Relaxed structures: Cmcm ZrSi2(001) on Cmcm TiSi2(021)

2 cells of ZrSi2(001) on 2 of TiSi2(021), with [100] along [100]; the film is strained by +3.1% and −4.3% in the plane and +0.8% along its normal. The learned potential PET-MAD placed the film on the substrate, for up to three pairs of terminations. DFT then relaxed up to 6 Å on each side of the interface, with the rest of the substrate held and the rest of the film rigid, and the same atoms of each slab alone.

The interface (60 Si, 16 Ti and 14 Zr atoms), relaxed in r2SCAN+rVV10:
90
Lattice="-7.0448 0 0 1.7612 -7.6333 0 0 0 38.4" pbc="T T F"
Si -5.285 -4.981 7.064
Si -1.763 -4.981 7.064
Si -5.284 -1.479 7.422
Si -1.761 -1.479 7.422
Ti -3.524 -6.593 8.116
Ti -0.001 -6.593 8.116
Ti -3.523 -3.353 8.341
Ti -0.001 -3.353 8.341
Si -3.522 -0.765 8.941
Si 0.001 -0.765 8.941
Si -5.285 -5.19 9.371
Si -1.762 -5.19 9.371
Si -5.286 -2.956 10.168
Si -1.763 -2.956 10.168
Si -3.52 -7.524 10.569
Si 0.002 -7.524 10.569
Ti -3.523 -4.967 11.24
Ti -0.001 -4.967 11.24
Ti -3.523 -1.66 11.506
Ti 0 -1.66 11.506
Si -5.284 -6.731 12.125
Si -1.761 -6.731 12.125
Si -5.284 -3.608 12.492
Si -1.761 -3.608 12.492
Si -5.284 -1.382 13.331
Si -1.761 -1.382 13.331
Si -3.526 -5.899 13.698
Si -0.003 -5.899 13.698
Ti -3.524 -3.308 14.357
Ti -0.002 -3.308 14.357
Ti -3.518 -0.034 14.642
Ti 0.004 -0.034 14.642
Si -5.278 -5.084 15.232
Si -1.756 -5.084 15.232
Si -5.283 -1.936 15.659
Si -1.761 -1.936 15.659
Si -3.518 -7.387 16.537
Si 0.005 -7.387 16.537
Si -3.52 -4.266 16.824
Si 0.002 -4.266 16.824
Ti -3.522 -1.651 17.543
Ti 0 -1.651 17.543
Ti -5.278 -6.004 17.731
Ti -1.755 -6.004 17.731
Si -5.279 -3.411 18.206
Si -1.757 -3.411 18.206
Si -3.522 -7.561 18.959
Si 0.001 -7.561 18.959
Si -5.283 -6.44 20.196
Si -1.761 -6.44 20.196
Zr -3.522 -4.157 20.193
Zr 0.001 -4.157 20.193
Si -5.287 -1.971 20.157
Si -1.764 -1.971 20.157
Zr -3.525 -7.408 22.043
Zr -0.003 -7.408 22.043
Si -5.286 -5.016 22.044
Si -1.763 -5.016 22.044
Si -3.521 -1.978 21.998
Si 0.001 -1.978 21.998
Si -5.287 -6.509 23.884
Si -1.764 -6.509 23.884
Zr -3.526 -4.14 23.866
Zr -0.003 -4.14 23.866
Si -5.295 -1.939 23.878
Si -1.773 -1.939 23.878
Zr -3.526 -7.418 25.723
Zr -0.004 -7.418 25.723
Si -5.288 -5.016 25.723
Si -1.766 -5.016 25.723
Si -3.526 -1.976 25.723
Si -0.004 -1.976 25.723
Si -5.286 -1.933 27.531
Si -1.763 -1.933 27.531
Si -5.288 -6.582 27.566
Si -1.765 -6.582 27.566
Zr -3.526 -4.132 27.551
Zr -0.004 -4.132 27.551
Si -5.287 -5.088 29.394
Si -1.764 -5.088 29.394
Si -3.524 -1.967 29.431
Si -0.002 -1.967 29.431
Zr -3.526 -7.393 29.483
Zr -0.004 -7.393 29.483
Zr -3.524 -4.132 31.137
Zr -0.002 -4.132 31.137
Si -5.283 -2.006 31.127
Si -1.76 -2.006 31.127
Si -5.285 -6.285 31.427
Si -1.762 -6.285 31.427

The slab of Cmcm TiSi2(021) alone (32 Si and 16 Ti atoms), relaxed in r2SCAN+rVV10:
48
Lattice="-7.0448 0 0 1.7612 -7.6333 0 0 0 25.6" pbc="T T F"
Si -5.285 -4.981 6.95
Si -1.763 -4.981 6.95
Si -5.284 -1.479 7.308
Si -1.761 -1.479 7.308
Ti -3.524 -6.593 8.002
Ti -0.001 -6.593 8.002
Ti -3.523 -3.353 8.227
Ti -0.001 -3.353 8.227
Si -3.522 -0.765 8.827
Si 0.001 -0.765 8.827
Si -5.285 -5.19 9.258
Si -1.762 -5.19 9.258
Si -5.286 -2.956 10.054
Si -1.763 -2.956 10.054
Si -3.52 -7.524 10.455
Si 0.002 -7.524 10.455
Ti -3.523 -4.967 11.126
Ti -0.001 -4.967 11.126
Ti -3.523 -1.66 11.392
Ti 0 -1.66 11.392
Si -5.284 -6.731 12.011
Si -1.761 -6.731 12.011
Si -5.284 -3.608 12.378
Si -1.761 -3.608 12.378
Si -5.284 -1.382 13.217
Si -1.761 -1.382 13.217
Si -3.526 -5.875 13.603
Si -0.004 -5.875 13.603
Ti -3.525 -3.313 14.219
Ti -0.002 -3.313 14.219
Ti -3.519 -0.025 14.504
Ti 0.003 -0.025 14.504
Si -5.281 -5.058 15.176
Si -1.758 -5.058 15.176
Si -5.286 -2.026 15.558
Si -1.764 -2.026 15.557
Si -3.521 -7.424 16.35
Si 0.001 -7.424 16.35
Si -3.517 -4.194 16.848
Si 0.006 -4.194 16.848
Ti -3.533 -1.595 17.36
Ti -0.011 -1.595 17.36
Ti -5.272 -6.018 17.634
Ti -1.749 -6.018 17.634
Si -5.264 -3.478 18.357
Si -1.742 -3.478 18.357
Si -5.279 -0.019 18.641
Si -1.757 -0.019 18.641

The strained slab of Cmcm ZrSi2(001) alone (28 Si and 14 Zr atoms), relaxed in r2SCAN+rVV10:
42
Lattice="-7.0448 0 0 1.7612 -7.6333 0 0 0 25.6" pbc="T T F"
Si -5.295 -6.268 7.124
Si -1.772 -6.268 7.124
Zr -3.536 -4.153 7.346
Zr -0.013 -4.153 7.346
Si -5.288 -1.997 7.373
Si -1.766 -1.997 7.373
Zr -3.521 -7.361 9.032
Zr 0.002 -7.361 9.032
Si -5.29 -5.027 9.119
Si -1.767 -5.027 9.119
Si -3.526 -1.967 9.064
Si -0.003 -1.967 9.064
Si -5.284 -6.518 10.934
Si -1.762 -6.518 10.934
Zr -3.52 -4.144 10.967
Zr 0.002 -4.144 10.967
Si -5.288 -1.937 10.952
Si -1.765 -1.937 10.952
Zr -3.52 -7.422 12.801
Zr 0.002 -7.422 12.801
Si -5.282 -5.02 12.801
Si -1.76 -5.02 12.801
Si -3.52 -1.98 12.8
Si 0.002 -1.98 12.8
Si -5.282 -6.586 14.644
Si -1.76 -6.586 14.644
Zr -3.521 -4.136 14.629
Zr 0.002 -4.136 14.629
Si -5.28 -1.937 14.609
Si -1.758 -1.937 14.609
Si -5.281 -5.092 16.472
Si -1.759 -5.092 16.472
Si -3.519 -1.971 16.509
Si 0.004 -1.971 16.509
Zr -3.521 -7.397 16.561
Zr 0.002 -7.397 16.561
Zr -3.519 -4.136 18.215
Zr 0.004 -4.136 18.215
Si -5.277 -2.01 18.204
Si -1.755 -2.01 18.204
Si -5.279 -6.289 18.504
Si -1.757 -6.289 18.504
